Relaxed surfaces of NiTiTeO6 (P42nm)

Miller indices refer to the conventional cell with roughly a = 4.6 Å, c = 9.1 Å. A slab's termination, or an adsorbate's site, needn't be the most stable one. Unless it was free, the lattice is the bulk crystal's, which may come from another functional.

A (110) slab (12 Ni, 72 O, 12 Te and 12 Ti atoms), relaxed in r2SCAN+U:
108
Lattice="9.0044 0 0 0 13.1101 0 0 0 23.9437" pbc="T T F"
O 1.544 0.001 6.146
O 1.543 6.555 6.147
O 4.512 -0.001 6.174
O 7.394 0 6.184
O 4.512 6.554 6.175
O 7.394 6.555 6.185
Ti 2.874 -0.001 7.181
Ti 2.873 6.554 7.182
O 6.067 2.02 7.334
O 0.021 2.069 7.308
O 2.896 2.051 7.273
O 0.021 4.484 7.304
O 2.895 4.503 7.268
O 6.067 4.533 7.332
O 0.021 8.624 7.308
O 2.896 8.606 7.272
O 6.068 8.575 7.335
O 0.021 11.039 7.305
O 2.896 11.058 7.269
O 6.067 11.088 7.332
Te 5.988 -0.001 7.37
Ni 8.984 -0.001 7.4
Te 5.988 6.553 7.371
Ni 8.983 6.554 7.401
Te 1.482 3.276 7.543
Ni 4.484 3.278 7.482
Te 1.482 9.832 7.543
Ni 4.484 9.832 7.482
Ti 7.399 3.276 7.595
Ti 7.399 9.832 7.595
O 4.603 6.553 8.679
O 4.603 13.108 8.679
O 1.579 6.553 8.806
O 7.394 6.552 8.778
O 1.578 13.108 8.805
O 7.395 13.108 8.777
O 1.559 3.279 9.398
O 7.454 3.278 9.433
O 1.559 9.833 9.398
O 7.455 9.833 9.433
O 4.53 3.277 9.481
O 4.53 9.832 9.481
Ni 4.58 -0.001 10.721
Ti 7.522 -0.001 10.721
O 0.048 1.239 10.719
O 2.961 1.335 10.718
O 6.099 1.398 10.719
Ni 0.034 3.276 10.722
Ti 3.014 3.276 10.721
Te 5.994 3.277 10.722
O 2.962 5.22 10.723
O 6.099 5.156 10.723
O 0.048 5.314 10.722
Te 1.555 6.554 10.721
Ni 4.58 6.555 10.721
Ti 7.522 6.554 10.722
O 0.048 7.794 10.719
O 2.961 7.89 10.72
O 6.099 7.952 10.72
Ni 0.035 9.832 10.722
Ti 3.014 9.831 10.722
Te 5.994 9.832 10.721
O 6.099 11.711 10.722
O 2.962 11.775 10.721
O 0.048 11.87 10.722
Te 1.555 13.109 10.72
O 1.56 3.275 12.045
O 4.53 3.276 11.962
O 7.454 3.275 12.009
O 1.559 9.831 12.045
O 4.53 9.83 11.962
O 7.454 9.831 12.009
O 1.58 0.002 12.636
O 1.579 6.556 12.637
O 7.394 0.001 12.664
O 7.394 6.557 12.665
O 4.603 0.001 12.763
O 4.603 6.557 12.763
Ti 7.398 3.277 13.848
Ti 7.399 9.832 13.847
Te 1.482 3.278 13.9
Te 1.482 9.832 13.9
Ni 8.983 0 14.041
Ni 4.483 3.278 13.961
Ni 8.984 6.556 14.042
Ni 4.483 9.833 13.961
Te 5.987 0 14.071
O 6.067 2.021 14.109
O 0.021 2.07 14.138
O 0.022 4.486 14.134
O 6.067 4.534 14.108
Te 5.988 6.555 14.072
O 0.021 8.625 14.138
O 6.067 8.576 14.112
O 0.021 11.04 14.135
O 6.068 11.089 14.107
O 2.895 2.052 14.175
O 2.895 4.504 14.171
O 2.896 8.607 14.173
O 2.895 11.059 14.172
Ti 2.873 0 14.261
Ti 2.874 6.555 14.261
O 1.542 -0.001 15.295
O 4.512 -0.001 15.267
O 7.393 -0.001 15.257
O 1.544 6.555 15.296
O 4.512 6.554 15.268
O 7.394 6.554 15.258

A (110) slab with H added as an adsorbate (1 H, 12 Ni, 72 O, 12 Te and 12 Ti atoms, net moment 1 μB), relaxed in r2SCAN+U with the first 36 atoms held:
109
Lattice="9.0044 0 0 0 13.1101 0 0 0 23.9437" pbc="T T F"
O 1.544 0.001 6.146
O 1.543 6.555 6.147
O 4.512 -0.001 6.174
O 7.394 0 6.184
O 4.512 6.554 6.175
O 7.394 6.555 6.185
Ti 2.874 -0.001 7.181
Ti 2.873 6.554 7.182
O 6.067 2.02 7.334
O 0.021 2.069 7.308
O 2.896 2.051 7.273
O 0.021 4.484 7.304
O 2.895 4.503 7.268
O 6.067 4.533 7.332
O 0.021 8.624 7.308
O 2.896 8.606 7.272
O 6.068 8.575 7.335
O 0.021 11.039 7.305
O 2.896 11.058 7.269
O 6.067 11.088 7.332
Te 5.988 -0.001 7.37
Ni 8.984 -0.001 7.4
Te 5.988 6.553 7.371
Ni 8.983 6.554 7.401
Te 1.482 3.276 7.543
Ni 4.484 3.278 7.482
Te 1.482 9.832 7.543
Ni 4.484 9.832 7.482
Ti 7.399 3.276 7.595
Ti 7.399 9.832 7.595
O 4.603 6.553 8.679
O 4.603 13.108 8.679
O 1.579 6.553 8.806
O 7.394 6.552 8.778
O 1.578 13.108 8.805
O 7.395 13.108 8.777
O 1.561 3.272 9.407
O 7.46 3.264 9.424
O 1.558 9.835 9.399
O 7.454 9.841 9.433
O 4.503 3.26 9.477
O 4.53 9.845 9.483
Ti 7.507 0.004 10.679
O 0.035 1.228 10.738
O 2.946 1.32 10.736
O 6.104 1.377 10.73
Te 5.973 3.276 10.682
O 2.955 5.224 10.734
O 6.093 5.16 10.704
O 0.047 5.316 10.725
Ti 7.519 6.545 10.721
Te 1.55 6.559 10.722
Ni 4.577 6.553 10.719
O 0.042 7.799 10.712
O 2.962 7.9 10.714
O 6.095 7.957 10.711
Ni 0.035 9.832 10.721
Ti 3.014 9.828 10.724
Te 5.993 9.83 10.721
O 6.109 11.716 10.727
O 2.952 11.77 10.707
O 0.032 11.871 10.721
Te 1.55 13.104 10.72
Ni 4.563 13.104 10.691
Ni 0.052 3.276 10.758
Ti 2.953 3.282 10.816
O 4.54 3.263 11.942
O 7.434 3.272 11.951
O 7.454 9.841 12.011
O 4.539 9.851 11.972
O 1.57 3.266 12.146
O 1.56 9.85 12.055
O 1.575 6.597 12.628
O 1.574 13.059 12.64
O 7.379 6.578 12.656
O 4.57 13.046 12.715
O 7.412 13.072 12.741
O 4.609 6.584 12.76
Ti 7.478 3.291 13.784
Ti 7.417 9.78 13.841
Ni 4.533 3.254 13.926
Te 1.503 9.843 13.911
Ni 0.032 0.006 14.014
Te 5.948 0.012 13.985
O 8.942 2.03 14.047
O 3.014 4.534 14.045
O 8.926 4.504 14
Ni 8.976 6.542 14.016
Ni 4.498 9.856 13.979
O 3.01 1.997 14.057
O 6.089 1.957 14.094
Te 1.519 3.276 14.084
O 6.07 4.518 14.111
Te 5.984 6.518 14.076
O 0.027 8.633 14.124
O 6.065 8.596 14.116
Ti 2.881 0.041 14.238
Ti 2.891 6.512 14.239
O 2.901 8.612 14.2
O 0.041 11.046 14.205
O 2.909 11.075 14.198
O 6.139 11.13 14.195
O 1.561 0.062 15.298
O 7.404 0.078 15.339
O 1.541 6.485 15.26
O 4.518 6.575 15.274
O 7.394 6.584 15.254
O 4.56 13.071 15.252
H 7.278 12.509 16.01

A (110) slab with H added as an adsorbate (1 H, 12 Ni, 72 O, 12 Te and 12 Ti atoms, net moment 1 μB), relaxed in r2SCAN+U with the first 36 atoms held:
109
Lattice="9.0044 0 0 0 13.1101 0 0 0 23.9437" pbc="T T F"
O 1.544 0.001 6.146
O 1.543 6.555 6.147
O 4.512 -0.001 6.174
O 7.394 0 6.184
O 4.512 6.554 6.175
O 7.394 6.555 6.185
Ti 2.874 -0.001 7.181
Ti 2.873 6.554 7.182
O 6.067 2.02 7.334
O 0.021 2.069 7.308
O 2.896 2.051 7.273
O 0.021 4.484 7.304
O 2.895 4.503 7.268
O 6.067 4.533 7.332
O 0.021 8.624 7.308
O 2.896 8.606 7.272
O 6.068 8.575 7.335
O 0.021 11.039 7.305
O 2.896 11.058 7.269
O 6.067 11.088 7.332
Te 5.988 -0.001 7.37
Ni 8.984 -0.001 7.4
Te 5.988 6.553 7.371
Ni 8.983 6.554 7.401
Te 1.482 3.276 7.543
Ni 4.484 3.278 7.482
Te 1.482 9.832 7.543
Ni 4.484 9.832 7.482
Ti 7.399 3.276 7.595
Ti 7.399 9.832 7.595
O 4.603 6.553 8.679
O 4.603 13.108 8.679
O 1.579 6.553 8.806
O 7.394 6.552 8.778
O 1.578 13.108 8.805
O 7.395 13.108 8.777
O 1.534 3.285 9.389
O 7.442 3.283 9.43
O 1.559 9.861 9.402
O 7.447 9.861 9.442
O 4.534 3.273 9.455
O 4.529 9.881 9.495
Te 1.53 0.02 10.716
Ni 4.551 0.002 10.723
Ti 7.494 0.032 10.656
O 0.012 1.233 10.698
O 6.106 1.365 10.738
Ni 0.034 3.292 10.733
Te 5.938 3.278 10.681
Ti 7.512 6.546 10.689
Te 1.559 6.578 10.711
Ni 4.571 6.562 10.704
O 0.046 7.814 10.708
O 2.967 7.925 10.69
O 6.09 7.964 10.709
Ni 0.038 9.84 10.734
Ti 3.01 9.84 10.731
Te 5.99 9.84 10.737
O 2.953 1.277 10.759
O 6.108 5.18 10.761
O 2.962 5.287 10.758
O 0.043 5.352 10.761
O 6.105 11.728 10.785
O 2.916 11.782 10.802
O 0.041 11.876 10.763
Ti 2.848 3.292 10.924
O 1.546 3.232 12.01
O 7.424 3.243 11.972
O 4.537 3.251 11.962
O 4.529 9.836 11.99
O 7.451 9.821 12.032
O 1.57 9.791 12.077
O 1.621 6.699 12.648
O 7.454 0.035 12.746
O 1.484 0.086 12.71
O 7.4 6.634 12.685
O 4.566 0.045 12.784
O 4.597 6.617 12.794
Ti 7.456 3.354 13.798
Ni 4.484 3.237 13.919
O 0.046 4.479 13.907
O 3.079 4.605 13.947
Te 1.493 9.879 13.928
Ti 7.393 9.859 13.861
Ni 8.945 13.104 13.943
Ni 0.003 6.572 13.989
Ni 4.469 9.876 14.003
Te 5.962 0.064 14.073
O 6.065 2.023 14.135
O 6.071 4.564 14.117
Ti 3.002 6.582 14.123
Te 6.045 6.565 14.086
O 0.001 11.069 14.066
O 6.068 11.139 14.129
O 6.071 8.601 14.162
O 2.875 11.112 14.225
Ti 2.828 0.317 14.258
O 2.859 8.608 14.326
O 0.049 8.662 14.253
O 2.851 2.187 14.374
O 8.683 2.192 14.721
Te 1.595 3.938 14.942
O 1.344 0.061 15.181
O 1.6 6.041 15.236
O 7.498 13.078 15.221
O 4.503 0.045 15.282
O 4.529 6.608 15.251
O 7.451 6.561 15.275
H 8.286 1.598 15.391

A (110) slab with H added as an adsorbate (1 H, 12 Ni, 72 O, 12 Te and 12 Ti atoms, net moment 1 μB), relaxed in r2SCAN+U with the first 36 atoms held:
109
Lattice="9.0044 0 0 0 13.1101 0 0 0 23.9437" pbc="T T F"
O 1.544 0.001 6.146
O 1.543 6.555 6.147
O 4.512 -0.001 6.174
O 7.394 0 6.184
O 4.512 6.554 6.175
O 7.394 6.555 6.185
Ti 2.874 -0.001 7.181
Ti 2.873 6.554 7.182
O 6.067 2.02 7.334
O 0.021 2.069 7.308
O 2.896 2.051 7.273
O 0.021 4.484 7.304
O 2.895 4.503 7.268
O 6.067 4.533 7.332
O 0.021 8.624 7.308
O 2.896 8.606 7.272
O 6.068 8.575 7.335
O 0.021 11.039 7.305
O 2.896 11.058 7.269
O 6.067 11.088 7.332
Te 5.988 -0.001 7.37
Ni 8.984 -0.001 7.4
Te 5.988 6.553 7.371
Ni 8.983 6.554 7.401
Te 1.482 3.276 7.543
Ni 4.484 3.278 7.482
Te 1.482 9.832 7.543
Ni 4.484 9.832 7.482
Ti 7.399 3.276 7.595
Ti 7.399 9.832 7.595
O 4.603 6.553 8.679
O 4.603 13.108 8.679
O 1.579 6.553 8.806
O 7.394 6.552 8.778
O 1.578 13.108 8.805
O 7.395 13.108 8.777
O 1.56 3.291 9.399
O 7.452 3.297 9.434
O 1.564 9.822 9.409
O 7.457 9.814 9.424
O 4.528 3.297 9.484
O 4.497 9.816 9.478
Te 1.544 0.005 10.72
Ni 4.578 0.001 10.718
O 0.039 1.245 10.705
O 2.96 1.345 10.706
O 6.093 1.407 10.704
Ni 0.034 3.277 10.725
Ti 3.012 3.262 10.725
Te 5.993 3.281 10.725
O 2.959 5.227 10.742
O 6.093 5.168 10.74
O 0.046 5.315 10.715
Te 1.551 6.55 10.709
Ni 4.564 6.552 10.725
Ti 7.515 6.562 10.685
O 0.048 7.788 10.727
O 6.091 7.929 10.733
Te 5.969 9.828 10.68
O 6.091 11.713 10.704
O 2.952 11.782 10.736
O 0.044 11.871 10.725
Ti 7.512 13.103 10.723
O 2.952 7.867 10.764
Ni 0.049 9.833 10.76
Ti 2.946 9.849 10.823
O 4.533 9.82 11.939
O 4.528 3.286 11.966
O 7.452 3.285 12.014
O 7.429 9.821 11.952
O 1.561 3.284 12.055
O 1.565 9.826 12.149
O 1.572 0.049 12.625
O 1.547 6.518 12.647
O 7.376 0.026 12.653
O 7.438 6.526 12.676
O 4.603 0.033 12.757
O 4.603 6.514 12.873
Ti 7.466 9.846 13.788
Te 1.484 3.283 13.912
Ti 7.395 3.255 13.856
Ni 4.526 9.821 13.911
Ni 4.481 3.294 13.964
Te 6.082 6.574 14.035
O 8.93 8.599 14.047
O 3.006 11.091 14.045
O 8.925 11.071 14.013
Ni 8.967 13.107 14.02
O 6.061 2.037 14.112
O 0.018 2.076 14.138
O 6.08 4.555 14.136
Ni 8.99 6.571 14.078
O 6.069 8.54 14.115
O 2.991 8.552 14.059
Te 1.506 9.847 14.092
O 6.065 11.088 14.098
Te 5.98 13.082 14.074
O 2.89 2.063 14.213
O 0.036 4.494 14.182
O 2.889 4.53 14.19
Ti 2.788 6.6 14.157
Ti 2.886 13.074 14.24
O 4.512 0.022 15.272
O 7.388 0.028 15.254
O 4.537 6.531 15.342
O 7.382 6.537 15.326
O 1.575 6.634 15.325
O 1.538 13.028 15.262
H 4.751 6.573 16.28

A (110) slab with H added as an adsorbate (1 H, 12 Ni, 72 O, 12 Te and 12 Ti atoms, net moment 1 μB), relaxed in r2SCAN+U with the first 36 atoms held:
109
Lattice="9.0044 0 0 0 13.1101 0 0 0 23.9437" pbc="T T F"
O 1.544 0.001 6.146
O 1.543 6.555 6.147
O 4.512 -0.001 6.174
O 7.394 0 6.184
O 4.512 6.554 6.175
O 7.394 6.555 6.185
Ti 2.874 -0.001 7.181
Ti 2.873 6.554 7.182
O 6.067 2.02 7.334
O 0.021 2.069 7.308
O 2.896 2.051 7.273
O 0.021 4.484 7.304
O 2.895 4.503 7.268
O 6.067 4.533 7.332
O 0.021 8.624 7.308
O 2.896 8.606 7.272
O 6.068 8.575 7.335
O 0.021 11.039 7.305
O 2.896 11.058 7.269
O 6.067 11.088 7.332
Te 5.988 -0.001 7.37
Ni 8.984 -0.001 7.4
Te 5.988 6.553 7.371
Ni 8.983 6.554 7.401
Te 1.482 3.276 7.543
Ni 4.484 3.278 7.482
Te 1.482 9.832 7.543
Ni 4.484 9.832 7.482
Ti 7.399 3.276 7.595
Ti 7.399 9.832 7.595
O 4.603 6.553 8.679
O 4.603 13.108 8.679
O 1.579 6.553 8.806
O 7.394 6.552 8.778
O 1.578 13.108 8.805
O 7.395 13.108 8.777
O 1.558 3.271 9.398
O 7.454 3.264 9.433
O 1.562 9.833 9.409
O 7.459 9.841 9.423
O 4.534 3.258 9.483
O 4.5 9.842 9.477
Te 1.55 0.001 10.719
O 0.034 1.234 10.726
O 2.952 1.335 10.711
O 6.109 1.389 10.733
Ni 0.036 3.275 10.722
Ti 3.015 3.28 10.721
Te 5.995 3.276 10.724
O 6.096 5.149 10.706
O 2.964 5.207 10.706
O 0.043 5.308 10.707
Te 1.552 6.546 10.721
Ni 4.579 6.551 10.718
Ti 7.519 6.558 10.721
O 0.048 7.79 10.73
O 2.954 7.882 10.741
O 6.094 7.947 10.711
Te 5.97 9.829 10.679
O 6.104 11.727 10.722
O 2.947 11.784 10.73
O 0.035 11.876 10.735
Ni 4.564 13.108 10.69
Ti 7.507 13.1 10.68
Ni 0.051 9.831 10.756
Ti 2.951 9.826 10.821
O 4.542 9.849 11.946
O 4.536 3.261 11.97
O 7.458 3.274 12.012
O 7.431 9.844 11.951
O 1.566 3.267 12.051
O 1.566 9.849 12.148
O 1.576 0.026 12.64
O 1.575 6.498 12.628
O 4.568 0.022 12.714
O 7.408 0.019 12.739
O 7.381 6.52 12.656
O 4.61 6.512 12.759
Ti 7.414 3.296 13.847
Ti 7.48 9.794 13.777
Te 1.5 3.259 13.908
Ni 4.54 9.844 13.934
Ni 4.493 3.246 13.974
Ni 8.973 6.549 14.018
O 3.016 8.565 14.038
O 8.937 8.591 14.002
Ni 0.032 13.088 14.013
Te 5.946 13.092 13.986
O 6.113 1.966 14.127
O 0.028 4.463 14.142
O 6.071 4.5 14.122
Te 5.985 6.57 14.075
O 6.072 8.576 14.105
Te 1.524 9.822 14.087
O 3.011 11.098 14.064
O 8.925 11.062 14.083
O 0.044 2.047 14.161
O 2.903 2.024 14.192
O 2.9 4.486 14.21
Ti 2.891 6.585 14.239
O 6.105 11.139 14.165
Ti 2.878 13.06 14.241
O 4.556 0.022 15.253
O 7.404 0.079 15.343
O 4.519 6.525 15.273
O 7.395 6.521 15.253
O 1.543 6.629 15.26
O 1.557 13.024 15.3
H 7.331 12.471 15.982

A (110) slab with H added as an adsorbate (1 H, 12 Ni, 72 O, 12 Te and 12 Ti atoms, net moment 1 μB), relaxed in r2SCAN+U with the first 36 atoms held:
109
Lattice="9.0044 0 0 0 13.1101 0 0 0 23.9437" pbc="T T F"
O 1.544 0.001 6.146
O 1.543 6.555 6.147
O 4.512 -0.001 6.174
O 7.394 0 6.184
O 4.512 6.554 6.175
O 7.394 6.555 6.185
Ti 2.874 -0.001 7.181
Ti 2.873 6.554 7.182
O 6.067 2.02 7.334
O 0.021 2.069 7.308
O 2.896 2.051 7.273
O 0.021 4.484 7.304
O 2.895 4.503 7.268
O 6.067 4.533 7.332
O 0.021 8.624 7.308
O 2.896 8.606 7.272
O 6.068 8.575 7.335
O 0.021 11.039 7.305
O 2.896 11.058 7.269
O 6.067 11.088 7.332
Te 5.988 -0.001 7.37
Ni 8.984 -0.001 7.4
Te 5.988 6.553 7.371
Ni 8.983 6.554 7.401
Te 1.482 3.276 7.543
Ni 4.484 3.278 7.482
Te 1.482 9.832 7.543
Ni 4.484 9.832 7.482
Ti 7.399 3.276 7.595
Ti 7.399 9.832 7.595
O 4.603 6.553 8.679
O 4.603 13.108 8.679
O 1.579 6.553 8.806
O 7.394 6.552 8.778
O 1.578 13.108 8.805
O 7.395 13.108 8.777
O 1.561 3.287 9.408
O 7.459 3.294 9.425
O 1.558 9.828 9.398
O 7.454 9.823 9.435
O 4.499 3.29 9.476
O 4.534 9.825 9.483
Ni 4.578 0 10.717
Ti 7.515 0.009 10.721
O 0.046 1.24 10.723
O 2.954 1.328 10.731
O 6.091 1.396 10.702
Te 5.97 3.281 10.681
O 2.954 5.237 10.746
O 6.093 5.176 10.727
O 0.052 5.325 10.75
Ti 7.512 6.549 10.701
Te 1.558 6.562 10.712
Ni 4.567 6.559 10.706
O 0.05 7.794 10.727
O 2.962 7.891 10.711
O 6.097 7.949 10.722
Ni 0.037 9.833 10.723
Ti 3.02 9.845 10.714
Te 5.996 9.831 10.727
O 6.095 11.706 10.714
O 2.96 11.766 10.712
O 0.042 11.866 10.713
Te 1.547 13.106 10.719
Ni 0.049 3.28 10.759
Ti 2.953 3.265 10.811
O 4.533 3.288 11.942
O 7.429 3.282 11.953
O 4.53 9.819 11.97
O 7.458 9.825 12.015
O 1.57 3.282 12.143
O 1.569 9.811 12.05
O 1.574 13.073 12.627
O 1.63 6.604 12.653
O 7.4 6.595 12.674
O 7.379 13.094 12.654
O 4.589 6.607 12.793
O 4.604 13.087 12.756
Ti 7.453 3.279 13.786
Ni 4.526 3.3 13.925
Te 1.49 9.827 13.903
Ti 7.397 9.863 13.854
Ni 8.969 0.009 14.019
O 8.926 2.051 14.027
O 8.935 4.524 14.01
O 2.994 4.584 14.047
Ni 9.002 6.544 14.03
Ni 4.483 9.815 13.976
Te 5.982 0.032 14.071
O 3.006 2.035 14.056
O 6.065 2.029 14.102
Te 1.492 3.271 14.075
O 6.067 4.577 14.096
Ti 3.021 6.499 14.105
Te 6.054 6.553 14.084
O 6.079 8.567 14.127
O 0.025 11.035 14.127
O 6.063 11.079 14.107
Ti 2.889 0.044 14.236
O 0.048 8.615 14.199
O 2.881 8.574 14.246
O 2.894 11.046 14.204
O 4.517 6.587 15.236
O 1.542 0.078 15.259
O 7.435 6.58 15.295
O 4.513 13.09 15.269
O 7.389 13.084 15.253
O 1.559 6.43 15.355
H 1.453 6.952 16.154

A (110) slab (12 Ni, 72 O, 12 Te and 12 Ti atoms, net moment 2 μB), relaxed in r2SCAN+U with the first 36 atoms held:
108
Lattice="9.0044 0 0 0 13.1101 0 0 0 23.9437" pbc="T T F"
O 1.544 0.001 6.146
O 1.543 6.555 6.147
O 4.512 -0.001 6.174
O 7.394 0 6.184
O 4.512 6.554 6.175
O 7.394 6.555 6.185
Ti 2.874 -0.001 7.181
Ti 2.873 6.554 7.182
O 6.067 2.02 7.334
O 0.021 2.069 7.308
O 2.896 2.051 7.273
O 0.021 4.484 7.304
O 2.895 4.503 7.268
O 6.067 4.533 7.332
O 0.021 8.624 7.308
O 2.896 8.606 7.272
O 6.068 8.575 7.335
O 0.021 11.039 7.305
O 2.896 11.058 7.269
O 6.067 11.088 7.332
Te 5.988 -0.001 7.37
Ni 8.984 -0.001 7.4
Te 5.988 6.553 7.371
Ni 8.983 6.554 7.401
Te 1.482 3.276 7.543
Ni 4.484 3.278 7.482
Te 1.482 9.832 7.543
Ni 4.484 9.832 7.482
Ti 7.399 3.276 7.595
Ti 7.399 9.832 7.595
O 4.603 6.553 8.679
O 4.603 13.108 8.679
O 1.579 6.553 8.806
O 7.394 6.552 8.778
O 1.578 13.108 8.805
O 7.395 13.108 8.777
O 1.561 3.294 9.398
O 7.45 3.298 9.433
O 1.563 9.82 9.409
O 7.454 9.815 9.424
O 4.531 3.311 9.486
O 4.499 9.805 9.479
Te 1.545 0.006 10.72
Ni 4.577 0.001 10.717
O 0.04 1.245 10.702
O 2.963 1.346 10.701
O 6.09 1.406 10.698
Ni 0.034 3.275 10.723
Ti 3.012 3.262 10.729
Te 5.994 3.279 10.729
O 6.11 5.171 10.748
O 0.035 5.315 10.713
Te 1.538 6.551 10.714
Ni 4.563 6.552 10.725
Ti 7.505 6.562 10.666
O 0.035 7.789 10.725
O 6.105 7.928 10.738
Te 5.968 9.831 10.684
O 6.088 11.715 10.702
O 2.954 11.782 10.732
O 0.045 11.872 10.724
Ti 7.514 13.103 10.726
O 2.942 5.23 10.759
O 2.938 7.863 10.775
Ni 0.047 9.835 10.758
Ti 2.947 9.849 10.825
O 4.533 9.813 11.944
O 4.531 3.292 11.971
O 7.452 3.277 12.012
O 7.427 9.829 11.95
O 1.564 3.27 12.05
O 1.569 9.83 12.142
O 1.573 0.05 12.623
O 7.376 0.03 12.65
O 1.515 6.523 12.675
O 7.475 6.526 12.722
O 4.602 0.036 12.755
O 4.62 6.519 12.775
Ti 7.458 9.857 13.787
Te 1.49 3.281 13.909
Ti 7.401 3.252 13.856
Ni 8.968 6.57 13.932
Ni 4.526 9.811 13.933
Ni 4.487 3.3 13.979
O 8.939 8.602 14.005
O 3.006 11.086 14.036
O 8.922 11.067 14.002
Ni 8.969 13.102 14.025
O 6.06 2.035 14.111
O 0.031 4.489 14.124
O 6.095 4.558 14.145
Te 6.011 6.572 14.077
O 2.997 8.544 14.071
O 6.084 8.539 14.122
Te 1.504 9.84 14.084
O 6.057 11.091 14.092
Te 5.977 13.088 14.073
O 0.023 2.075 14.154
O 2.896 2.062 14.207
O 2.893 4.53 14.195
Ti 2.898 6.599 14.233
Ti 2.888 13.07 14.24
O 7.546 6.543 15.197
O 1.414 6.621 15.153
O 4.511 0.021 15.27
O 7.386 0.025 15.251
O 4.54 6.53 15.28
O 1.538 13.026 15.258
